Relaxed structures: F-43m GaN(110) on P-3m1 SrMg2Sb2(0001)

5 cells of GaN(110) on 4 of SrMg2Sb2(0001), with [001] along [11-20]; the film is strained by +4.8% and +2.7% in the plane and −1.8% along its normal. The learned potential PET-MAD placed the film on the substrate, for up to three pairs of terminations. DFT then relaxed up to 6 Å on each side of the interface, with the rest of the substrate held and the rest of the film rigid, and the same atoms of each slab alone.

The strained slab of F-43m GaN(110) alone (60 Ga and 60 N atoms), relaxed in r2SCAN+rVV10:
120
Lattice="4.7136 0 0 0 16.3283 0 0 0 30.24" pbc="T T F"
N 2.88 2.408 6.59
N 2.88 5.673 6.59
N 2.88 8.939 6.59
N 2.88 12.205 6.59
N 2.88 15.47 6.59
Ga 2.011 0.775 6.796
Ga 2.011 4.041 6.796
Ga 2.011 7.306 6.796
Ga 2.011 10.572 6.796
Ga 2.011 13.838 6.796
N 0.557 0.775 8.088
Ga 4.152 2.408 8.054
N 0.557 4.041 8.088
Ga 4.152 5.673 8.054
N 0.557 7.306 8.088
Ga 4.152 8.939 8.054
N 0.557 10.572 8.088
Ga 4.152 12.205 8.054
N 0.557 13.838 8.088
Ga 4.152 15.47 8.054
Ga 1.785 0.775 9.686
N 2.939 2.408 9.667
Ga 1.785 4.041 9.686
N 2.939 5.673 9.667
Ga 1.785 7.306 9.686
N 2.939 8.939 9.667
Ga 1.785 10.572 9.686
N 2.939 12.205 9.667
Ga 1.785 13.838 9.686
N 2.939 15.471 9.667
N 0.573 0.775 11.222
Ga 4.133 2.408 11.216
N 0.573 4.041 11.222
Ga 4.133 5.674 11.216
N 0.573 7.306 11.222
Ga 4.133 8.939 11.216
N 0.573 10.572 11.222
Ga 4.133 12.205 11.216
N 0.573 13.838 11.222
Ga 4.133 15.471 11.216
Ga 1.779 0.775 12.776
N 2.934 2.408 12.776
Ga 1.779 4.041 12.776
N 2.934 5.674 12.776
Ga 1.779 7.306 12.776
N 2.934 8.939 12.776
Ga 1.779 10.572 12.776
N 2.934 12.205 12.776
Ga 1.779 13.838 12.776
N 2.934 15.471 12.776
N 0.578 0.775 14.337
Ga 4.136 2.408 14.337
N 0.578 4.041 14.337
Ga 4.136 5.673 14.337
N 0.578 7.307 14.337
Ga 4.136 8.939 14.337
N 0.578 10.572 14.337
Ga 4.136 12.205 14.337
N 0.578 13.838 14.337
Ga 4.136 15.471 14.337
Ga 1.779 0.775 15.897
N 2.934 2.408 15.897
Ga 1.779 4.041 15.897
N 2.934 5.674 15.897
Ga 1.779 7.306 15.897
N 2.934 8.939 15.897
Ga 1.779 10.572 15.897
N 2.934 12.205 15.897
Ga 1.779 13.838 15.897
N 2.934 15.471 15.897
N 0.578 0.775 17.458
Ga 4.136 2.408 17.458
N 0.578 4.041 17.458
Ga 4.136 5.673 17.458
N 0.578 7.307 17.458
Ga 4.136 8.939 17.458
N 0.578 10.572 17.458
Ga 4.136 12.205 17.458
N 0.578 13.838 17.458
Ga 4.136 15.471 17.458
Ga 1.779 0.775 19.019
N 2.934 2.408 19.018
Ga 1.779 4.041 19.019
N 2.934 5.674 19.018
Ga 1.779 7.306 19.019
N 2.934 8.939 19.018
Ga 1.779 10.572 19.019
N 2.934 12.205 19.018
Ga 1.779 13.838 19.019
N 2.934 15.471 19.018
Ga 4.146 2.408 20.549
Ga 4.146 5.674 20.549
Ga 4.146 8.94 20.549
Ga 4.146 12.205 20.549
Ga 4.146 15.471 20.549
N 0.588 0.775 20.577
N 0.588 4.041 20.577
N 0.588 7.306 20.577
N 0.588 10.572 20.577
N 0.588 13.838 20.577
Ga 1.8 0.775 22.189
N 2.918 2.408 22.152
Ga 1.8 4.041 22.189
N 2.918 5.673 22.152
Ga 1.8 7.307 22.189
N 2.918 8.939 22.152
Ga 1.8 10.572 22.189
N 2.918 12.205 22.152
Ga 1.8 13.838 22.189
N 2.918 15.471 22.152
Ga 4.369 2.407 23.44
Ga 4.369 5.673 23.44
Ga 4.369 8.939 23.44
Ga 4.369 12.204 23.44
Ga 4.369 15.47 23.44
N 0.521 0.773 23.649
N 0.521 4.039 23.649
N 0.521 7.305 23.649
N 0.521 10.57 23.649
N 0.521 13.836 23.649
